Relaxed structures from a DFT study of Cd on Sn's site in SnO2 (P42/mnm)

They can include metastable forms, forms that only their symmetry keeps from distorting, and reference structures, such as a clean host or a free molecule. Many lattices were held, and may come from another functional. Learned potentials proposed many of the starting structures, and made any amorphous part.

A supercell with the defect (1 Cd, 80 O and 39 Sn atoms, charge -2), relaxed in r2SCAN:
120
Lattice="9.5191 -4.7596 -6.4013 -4.7596 -9.5191 6.4013 -9.5191 4.7596 -6.4013" pbc="T T T"
O 0.974 -0.978 -11.042
O 1.499 -3.358 -9.577
O -1.479 -1.468 -9.588
Sn 0 0 -9.608
O -3.364 1.492 -9.578
O -3.83 -5.663 -8.015
O -0.914 -3.821 -8.005
O 3.83 -3.84 -7.987
Sn -2.388 -2.381 -8.005
Sn 2.385 -2.374 -8.002
O -3.852 -0.925 -7.998
O 0.928 -0.926 -7.983
O -5.708 0.92 -7.995
O -3.209 -7.979 -6.401
O -1.411 -6.167 -6.401
O 3.306 -6.216 -6.401
Sn -4.759 -4.777 -6.401
Sn 4.777 -4.765 -6.401
Sn 0.014 -4.741 -6.401
O -3.309 -3.308 -6.401
O 1.465 -3.301 -6.401
O 6.208 -3.297 -6.401
O -6.218 -1.456 -6.401
O -1.467 -1.456 -6.401
Sn -4.774 0.007 -6.401
Sn 0 0 -6.401
O -8.059 1.449 -6.401
O -3.317 1.456 -6.401
O -0.897 -8.586 -4.784
O 3.824 -8.595 -4.803
Sn -7.126 -7.155 -4.789
Sn -2.369 -7.132 -4.809
Sn 2.38 -7.139 -4.803
Sn 7.128 -7.147 -4.809
O -3.829 -5.663 -4.788
O 0.936 -5.684 -4.803
O 5.656 -5.693 -4.783
O -5.684 -3.828 -4.807
O -0.914 -3.82 -4.798
O 3.83 -3.84 -4.816
Sn -7.139 -2.38 -4.802
Sn -2.388 -2.381 -4.797
Sn 2.385 -2.374 -4.801
O -8.594 -0.932 -4.806
O -3.852 -0.925 -4.804
O 0.928 -0.926 -4.82
O -5.708 0.92 -4.808
Sn -7.153 2.395 -4.789
O -5.733 -8.541 -4.641
O -1.395 -11.012 -3.177
Sn 0.017 -9.533 -3.199
Sn 4.749 -9.521 -3.204
O -3.28 -8.051 -3.187
O 1.46 -8.064 -3.198
O 6.2 -8.071 -3.204
O -6.259 -6.161 -3.176
O -1.441 -6.208 -3.204
O 3.3 -6.214 -3.198
Sn -9.502 -4.773 -3.203
Sn -4.77 -4.761 -3.197
Sn 0.011 -4.758 -3.204
Sn 4.743 -4.746 -3.199
O 1.499 -3.358 -3.225
O -8.059 -3.305 -3.203
O -3.319 -3.312 -3.198
O -6.219 -1.455 -3.203
O -1.479 -1.468 -3.215
O -10.96 -1.448 -3.198
Sn -9.508 0.002 -3.197
Sn -4.776 0.013 -3.203
Sn 0 0 -3.195
O -3.365 1.493 -3.224
O 0.973 -0.978 -1.76
Sn 2.393 -11.914 -1.612
O 0.949 -10.439 -1.593
O -5.687 -8.593 -1.582
O -0.907 -8.594 -1.597
O 3.835 -8.587 -1.595
Sn -7.144 -7.146 -1.601
Sn -2.371 -7.139 -1.604
Sn 2.38 -7.139 -1.599
O -8.589 -5.679 -1.585
O -3.845 -5.699 -1.604
O 0.925 -5.691 -1.595
O -0.93 -3.856 -1.614
O -10.416 -3.827 -1.618
O -5.695 -3.835 -1.599
Sn -11.888 -2.372 -1.593
Sn -7.139 -2.38 -1.598
Sn -2.391 -2.388 -1.593
Sn 2.366 -2.365 -1.612
O -8.583 -0.925 -1.599
O -3.863 -0.933 -1.618
O -1.442 -10.975 0
O 3.3 -10.969 0
Sn 0.014 -9.526 0
O -3.292 -8.063 0
O 1.458 -8.063 0
O -10.967 -6.222 0
O -6.224 -6.218 0
O -1.45 -6.211 0
Sn -9.537 -4.755 0
Sn -4.773 -4.778 0
Sn -0.001 -4.743 0
O -3.348 -3.352 0
O -8.066 -3.304 0
O -1.551 -1.54 0
Cd 0 0 0
O 0.949 -10.439 1.594
O -5.687 -8.593 1.581
O -0.907 -8.594 1.597
Sn -7.144 -7.146 1.6
Sn -2.371 -7.139 1.604
O -8.589 -5.679 1.586
O -3.845 -5.699 1.604
O -0.93 -3.856 1.613
O -1.395 -11.012 3.177
O -3.28 -8.051 3.187
O -6.259 -6.161 3.176
O -5.734 -8.542 4.641
